Relaxed structures from a DFT study of an N dangling bond (backed by three Ga) near the interface of SiO2 on the polar faces of GaN

They can include metastable forms and reference structures, such as a clean host or a free molecule. Learned potentials proposed many of the starting structures, and made any amorphous part.

A reaction's end (Ga79H7N75O73Si33, net moment 1 μB), relaxed in HSE06:
267
Lattice="11.4786 0 0 -0.4415 11.4701 0 0.483 -0.349 25.1699" pbc="T T T"
N 2.298 8.866 0.449
N 8.46 7.223 0.517
N 4.6 11.126 0.613
N 9.374 4.201 0.707
N 6.239 4.896 0.742
N 3.22 5.744 0.691
N 0.117 6.494 0.721
N 5.415 8.034 0.697
N 10.707 9.578 0.842
N 1.888 0.47 0.863
N 10.313 1.205 0.919
N 7.196 1.942 0.909
N 0.989 3.48 0.877
N 7.723 10.37 0.861
N 4.107 2.724 0.964
Ga 4.072 9.364 1.224
Ga 8.005 5.45 1.265
Ga 1.881 7.074 1.262
Ga 10.254 7.751 1.264
Ga 7.2 8.565 1.335
Ga 1.025 10.1 1.332
Ga 6.759 0.128 1.395
Ga 3.72 0.889 1.358
Ga 8.975 2.449 1.445
Ga 2.76 4.004 1.415
Ga 11.112 4.758 1.373
Ga 4.991 6.22 1.365
Ga 0.562 1.711 1.517
Ga 5.873 3.2 1.524
Ga 9.455 10.905 1.506
N 1.895 7.056 3.246
N 4.087 9.329 3.224
N 3.675 0.9 3.337
N 11.139 4.738 3.328
N 8.053 5.508 3.255
N 4.98 6.268 3.306
N 10.248 7.787 3.25
N 7.187 8.548 3.285
N 1.018 10.079 3.29
N 6.749 0.132 3.353
N 0.58 1.686 3.433
N 8.948 2.45 3.395
N 5.863 3.204 3.437
N 2.763 3.99 3.357
N 9.415 10.858 3.427
Ga 3.211 5.779 3.942
Ga 0.117 6.535 3.906
Ga 8.502 7.271 3.939
Ga 5.409 8.06 3.921
Ga 2.346 8.824 3.931
Ga 1.91 0.386 3.971
Ga 10.284 1.182 4.031
Ga 7.186 1.913 4.01
Ga 4.077 2.692 3.997
Ga 0.998 3.487 3.994
Ga 9.368 4.254 3.966
Ga 6.309 5.01 3.976
Ga 10.738 9.551 3.952
Ga 7.632 10.326 3.975
Ga 4.54 11.09 3.963
N 1.892 0.386 5.922
N 7.169 1.923 5.946
N 4.073 2.7 5.948
N 0.994 3.47 5.926
N 9.366 4.252 5.915
N 6.3 5.01 5.923
N 3.224 5.769 5.889
N 0.124 6.529 5.878
N 8.502 7.283 5.9
N 5.421 8.056 5.894
N 2.347 8.833 5.893
N 10.744 9.562 5.903
N 7.632 10.329 5.929
N 4.542 11.095 5.926
N 10.282 1.17 5.975
Ga 8.934 2.459 6.536
Ga 11.144 4.738 6.527
Ga 1.903 7.043 6.502
Ga 10.267 7.796 6.536
Ga 9.411 10.824 6.545
Ga 6.752 0.135 6.566
Ga 3.648 0.899 6.553
Ga 0.592 1.679 6.563
Ga 5.853 3.224 6.551
Ga 2.747 4.001 6.552
Ga 8.048 5.515 6.59
Ga 4.979 6.277 6.567
Ga 7.184 8.552 6.567
Ga 4.109 9.315 6.571
Ga 1.012 10.085 6.573
N 1.925 7.046 8.429
N 6.762 0.139 8.522
N 3.64 0.903 8.504
N 0.605 1.669 8.52
N 8.918 2.455 8.463
N 5.841 3.231 8.498
N 2.715 4.012 8.492
N 11.137 4.716 8.47
N 4.985 6.273 8.53
N 10.259 7.799 8.49
N 7.194 8.557 8.532
N 4.124 9.315 8.546
N 1.013 10.092 8.548
N 9.432 10.811 8.494
N 8.028 5.511 8.553
Ga 10.265 1.174 9.008
Ga 0.155 6.521 8.996
Ga 7.16 1.95 9.125
Ga 4.047 2.73 9.057
Ga 9.369 4.223 9.123
Ga 2.33 8.796 9.136
Ga 4.543 11.133 9.119
Ga 1.904 0.396 9.221
Ga 0.973 3.461 9.179
Ga 6.261 4.986 9.235
Ga 3.211 5.773 9.172
Ga 8.508 7.285 9.194
Ga 5.458 8.025 9.2
Ga 10.745 9.544 9.203
Ga 7.67 10.341 9.162
N 10.231 1.185 10.884
N 3.984 2.76 10.941
N 0.218 6.521 10.861
N 7.121 1.958 11.072
N 9.352 4.207 11.06
N 3.224 5.767 11.095
N 2.37 8.801 11.084
N 7.738 10.37 11.109
N 4.531 11.151 11.101
N 0.893 3.431 11.201
N 6.213 4.956 11.248
N 8.505 7.272 11.172
N 5.481 8.052 11.22
N 10.789 9.487 11.243
N 1.926 0.406 11.278
Ga 4.125 9.341 11.46
Ga 11.099 4.844 11.596
Ga 6.796 0.161 11.69
Ga 3.744 1.048 11.725
Ga 0.432 1.575 11.689
Ga 8.919 2.416 11.652
Ga 5.715 3.12 11.716
Ga 10.345 7.597 11.66
Ga 9.536 10.909 11.667
Ga 2.712 3.999 11.781
Ga 8.016 5.45 11.764
Ga 1.89 7.001 11.774
Ga 7.266 8.623 11.879
Ga 1.093 10.034 11.915
Ga 4.91 6.268 11.953
O 10.624 6.041 13.05
O 10.957 0.332 13.169
O 4.872 2.058 13.201
H 2.72 3.932 13.31
H 1.67 6.938 13.287
O 6.644 -0.147 13.432
O 8.949 1.999 13.415
O 8.185 5.305 13.553
O 7.394 8.957 13.669
O 1.484 9.767 13.659
O 4.787 6.375 13.779
Si 9.826 0.934 14.237
Si 9.603 5.577 14.239
Si 7.07 10.374 14.39
O 8.498 11.131 14.728
Si 4.948 2.423 14.807
O 6.054 3.626 14.885
O 3.158 8.066 14.917
Si 2.383 9.482 14.948
O 10.141 4.251 14.964
O 3.544 10.624 14.98
Si 3.929 6.662 15.116
O 3.502 2.913 15.332
O 2.815 5.478 15.317
O 9.616 6.82 15.275
O 10.586 1.681 15.45
O 5.41 1.194 15.735
O 0.976 3.501 15.687
O 6.108 10.255 15.702
Si 10.89 3.202 15.931
Si 2.486 4.021 15.931
O 7.374 5.82 16.037
Si 4.737 11.076 15.982
Si 6.776 4.297 16.172
O 1.52 9.544 16.299
Si 8.518 6.925 16.442
O 4.79 6.763 16.529
O 7.9 3.278 16.712
O 8.182 8.5 16.67
O 10.494 9.84 16.861
O 5.626 4.429 17.309
O 10.346 3.335 17.467
O 2.616 4.116 17.516
Si 0.489 9.569 17.51
Si 9.017 9.628 17.496
O 4.25 10.799 17.498
O 8.113 10.955 17.688
Si 5.275 5.923 17.851
O 9.118 6.447 17.866
Si 8.82 3.187 18.049
O 0.535 8.152 18.315
O 0.902 10.779 18.522
O 6.607 6.414 18.684
O 8.577 1.803 18.826
Si 2.756 4.857 18.923
O 4.068 5.813 18.913
Si 4.889 -0.194 19.031
Si 8.017 0.301 18.996
O 9.374 9.181 19.016
O 8.361 4.346 19.094
Si 8.139 5.953 19.061
O 6.43 0.256 19.156
O 1.471 5.791 19.226
O 4.005 1.141 19.293
Si 0.997 7.288 19.609
Si 1.193 -0.148 20.046
O 2.927 3.641 19.953
O 4.03 10.033 20.012
O 1.639 1.394 20.252
Si 3.123 2.081 20.282
O 2.265 8.039 20.265
O 8.159 11.071 20.341
Si 9.435 10.092 20.36
O 8.605 6.607 20.453
O 10.7 11.086 20.479
O 11.232 7.122 20.655
Si 2.869 9.375 20.948
O 1.687 10.471 21.042
Si 9.769 7.354 21.296
O 9.482 8.939 21.474
O 3.917 2.158 21.686
O 5.433 0.071 22.311
O 3.236 8.959 22.483
Si 4.832 1.463 22.801
O 9.654 6.758 22.824
O 4.971 4.593 23.429
O 5.757 8.982 23.411
O 2.348 5.153 23.486
O 1.109 7.668 23.526
O 9.804 2.242 23.624
O 5.984 2.283 23.595
O 8.367 4.411 23.637
O 11.068 4.602 23.556
O 6.986 6.591 23.667
O 7.803 -0.223 23.841
O 1.144 1.195 23.756
O 4.275 6.973 23.83
Si 2.285 8.707 23.794
O 8.339 8.658 23.841
Ga 5.618 10.718 23.782
O 9.92 10.668 23.848
O 3.739 0.917 23.942
H 2.984 3.188 23.871
Ga 0.757 5.92 23.928
Si 8.537 7.074 23.948
O 1.607 10.189 23.896
Ga 6.601 4.033 23.958
Ga 10.872 0.906 24.115
Si 9.796 3.779 24.053
Si 3.796 5.43 24.062
Si 5.75 7.588 24.097
Si 2.315 0.258 24.276
Si 8.457 10.187 24.266
H 1.48 3.057 25.027
H 11.14 9.353 24.997
H 7.657 1.553 25.056
H 4.683 2.391 25.12

A reaction's end (Ga79H5N75O73Si33, net moment 1 μB), relaxed in HSE06:
265
Lattice="11.4786 0 0 -0.4415 11.4701 0 0.483 -0.349 25.1699" pbc="T T T"
N 2.304 8.859 0.448
N 8.457 7.215 0.509
N 4.592 11.112 0.62
N 9.376 4.195 0.705
N 6.244 4.896 0.744
N 3.221 5.741 0.704
N 0.117 6.492 0.721
N 5.41 8.019 0.693
N 0.993 3.473 0.843
N 10.704 9.572 0.826
N 7.713 10.362 0.847
N 1.865 0.457 0.875
N 10.306 1.198 0.909
N 7.2 1.926 0.892
N 4.092 2.708 1.125
Ga 4.071 9.348 1.23
Ga 3.704 0.861 1.341
Ga 8.01 5.446 1.263
Ga 1.879 7.073 1.263
Ga 10.25 7.745 1.255
Ga 7.197 8.555 1.325
Ga 1.02 10.087 1.327
Ga 6.754 0.121 1.394
Ga 8.974 2.442 1.437
Ga 2.738 4.015 1.409
Ga 11.115 4.752 1.361
Ga 4.991 6.21 1.37
Ga 0.551 1.712 1.511
Ga 5.892 3.192 1.492
Ga 9.448 10.898 1.49
N 1.893 7.051 3.245
N 10.244 7.781 3.243
N 4.086 9.319 3.225
N 6.746 0.125 3.349
N 3.669 0.884 3.337
N 11.139 4.73 3.317
N 8.053 5.503 3.253
N 4.979 6.261 3.309
N 7.184 8.541 3.278
N 1.013 10.07 3.286
N 0.573 1.683 3.426
N 8.945 2.444 3.388
N 5.866 3.197 3.421
N 2.755 3.986 3.356
N 9.411 10.85 3.414
Ga 3.21 5.776 3.942
Ga 0.114 6.529 3.9
Ga 8.5 7.266 3.934
Ga 5.409 8.052 3.922
Ga 2.342 8.818 3.931
Ga 10.733 9.544 3.946
Ga 1.902 0.379 3.964
Ga 10.278 1.174 4.024
Ga 7.184 1.906 4.004
Ga 4.077 2.682 3.981
Ga 0.991 3.481 3.993
Ga 9.368 4.247 3.959
Ga 6.308 5.001 3.97
Ga 7.631 10.319 3.969
Ga 4.539 11.081 3.961
N 1.888 0.381 5.917
N 7.167 1.917 5.939
N 4.071 2.694 5.937
N 0.991 3.464 5.923
N 9.365 4.247 5.909
N 6.298 5.003 5.918
N 3.223 5.763 5.887
N 0.121 6.524 5.872
N 8.499 7.277 5.896
N 5.42 8.05 5.893
N 2.345 8.828 5.892
N 10.74 9.557 5.898
N 7.63 10.323 5.923
N 4.54 11.088 5.924
N 10.278 1.163 5.968
Ga 3.646 0.895 6.546
Ga 8.932 2.454 6.531
Ga 5.85 3.217 6.546
Ga 2.746 3.994 6.546
Ga 11.142 4.733 6.524
Ga 1.9 7.037 6.498
Ga 10.264 7.79 6.532
Ga 9.408 10.819 6.542
Ga 6.75 0.129 6.562
Ga 0.588 1.673 6.559
Ga 8.046 5.509 6.585
Ga 4.978 6.27 6.564
Ga 7.182 8.546 6.565
Ga 4.107 9.31 6.569
Ga 1.009 10.08 6.569
N 1.923 7.041 8.426
N 6.76 0.135 8.518
N 3.638 0.898 8.498
N 0.602 1.665 8.515
N 8.916 2.451 8.458
N 5.839 3.226 8.493
N 2.714 4.007 8.488
N 11.135 4.712 8.467
N 8.026 5.507 8.548
N 4.984 6.268 8.527
N 10.257 7.795 8.486
N 7.192 8.553 8.53
N 4.123 9.311 8.544
N 1.01 10.088 8.544
N 9.429 10.806 8.491
Ga 10.263 1.17 9.005
Ga 0.153 6.517 8.992
Ga 7.159 1.945 9.121
Ga 4.045 2.725 9.053
Ga 9.367 4.218 9.12
Ga 2.327 8.791 9.133
Ga 4.542 11.13 9.115
Ga 1.902 0.392 9.216
Ga 0.971 3.457 9.175
Ga 6.259 4.981 9.232
Ga 3.21 5.768 9.168
Ga 8.506 7.28 9.192
Ga 5.457 8.021 9.199
Ga 10.743 9.54 9.201
Ga 7.668 10.337 9.161
N 10.229 1.181 10.881
N 3.982 2.757 10.937
N 0.217 6.518 10.857
N 7.12 1.954 11.068
N 9.351 4.205 11.057
N 3.222 5.763 11.092
N 2.368 8.798 11.079
N 7.737 10.367 11.108
N 4.53 11.148 11.099
N 0.892 3.427 11.197
N 6.212 4.954 11.245
N 8.503 7.27 11.17
N 5.479 8.049 11.219
N 10.788 9.484 11.242
N 1.925 0.404 11.273
Ga 4.122 9.337 11.458
Ga 8.917 2.413 11.649
Ga 11.098 4.841 11.592
Ga 6.795 0.158 11.69
Ga 3.742 1.045 11.72
Ga 0.43 1.571 11.686
Ga 5.715 3.117 11.714
Ga 10.343 7.593 11.658
Ga 9.535 10.906 11.666
Ga 2.71 3.996 11.778
Ga 8.015 5.448 11.762
Ga 1.888 6.998 11.77
Ga 7.264 8.621 11.88
Ga 1.094 10.032 11.914
Ga 4.907 6.265 11.953
O 10.624 6.041 13.045
O 10.955 0.33 13.167
O 4.877 2.061 13.198
H 2.718 3.931 13.308
H 1.669 6.94 13.285
O 6.642 -0.148 13.432
O 8.949 1.998 13.412
O 8.186 5.304 13.551
O 7.389 8.958 13.671
O 1.503 9.778 13.655
O 4.781 6.376 13.779
Si 9.826 0.934 14.236
Si 9.604 5.578 14.236
Si 7.068 10.376 14.393
O 8.496 11.133 14.728
Si 4.955 2.429 14.803
O 6.059 3.634 14.88
O 3.159 8.07 14.922
O 10.146 4.254 14.96
Si 2.39 9.489 14.953
O 3.549 10.631 14.998
Si 3.929 6.664 15.12
O 3.506 2.915 15.326
O 2.816 5.48 15.327
O 9.618 6.824 15.27
O 10.588 1.684 15.446
O 5.421 1.204 15.733
O 0.981 3.502 15.686
O 6.11 10.262 15.709
Si 10.894 3.204 15.928
Si 2.491 4.018 15.935
O 7.376 5.827 16.033
Si 4.743 11.09 15.995
Si 6.781 4.303 16.169
O 1.519 9.554 16.297
Si 8.522 6.932 16.439
O 4.792 6.766 16.531
O 7.905 3.285 16.709
O 8.191 8.508 16.668
O 10.497 9.861 16.864
O 5.631 4.431 17.305
O 10.351 3.339 17.464
O 2.626 4.098 17.52
Si 0.491 9.581 17.512
Si 9.021 9.637 17.498
O 4.259 10.835 17.515
O 8.112 10.959 17.693
Si 5.276 5.922 17.851
O 9.12 6.453 17.861
Si 8.826 3.193 18.046
O 0.527 8.157 18.304
O 0.912 10.787 18.527
O 6.608 6.416 18.684
O 8.587 1.81 18.825
Si 2.756 4.848 18.925
O 4.069 5.805 18.911
Si 8.029 0.309 19.004
O 9.381 9.188 19.017
Si 4.902 -0.178 19.055
O 8.366 4.351 19.091
Si 8.142 5.958 19.057
O 6.444 0.263 19.183
O 1.467 5.785 19.206
O 4.03 1.155 19.354
Si 1 7.285 19.589
O 2.924 3.644 19.968
O 4.053 10.033 20.018
Si 1.212 -0.151 20.058
O 2.284 8.03 20.22
O 1.663 1.385 20.294
Si 3.138 2.094 20.338
O 8.177 11.081 20.347
O 8.612 6.614 20.446
Si 9.45 10.097 20.362
O 10.715 11.087 20.485
O 11.244 7.126 20.649
Si 2.885 9.353 20.931
O 1.696 10.439 21.038
Si 9.779 7.357 21.29
O 9.494 8.941 21.474
O 3.914 2.208 21.749
O 5.249 0.078 22.444
O 3.252 8.891 22.448
O 9.657 6.756 22.814
Si 4.799 1.543 22.914
O 5.731 8.969 23.418
O 4.937 4.518 23.468
O 2.334 5.069 23.549
O 1.127 7.677 23.538
O 9.794 2.248 23.618
O 6.067 2.271 23.61
O 8.372 4.438 23.65
O 11.066 4.611 23.556
O 1.121 1.176 23.743
O 6.973 6.574 23.656
O 7.782 -0.251 23.807
O 4.273 6.934 23.82
O 8.323 8.636 23.834
Si 2.32 8.708 23.78
Ga 5.594 10.705 23.803
O 9.903 10.659 23.839
Ga 0.772 5.918 23.928
Si 8.529 7.05 23.936
O 1.746 10.235 23.865
Ga 6.603 4.028 23.966
Ga 10.852 0.898 24.103
O 3.686 1.161 24.098
Si 9.797 3.784 24.051
Si 3.785 5.398 24.075
Si 5.739 7.569 24.093
Si 8.439 10.169 24.248
Si 2.327 0.308 24.294
H 7.654 1.541 25.038
H 1.479 3.061 24.992
H 11.133 9.341 24.981
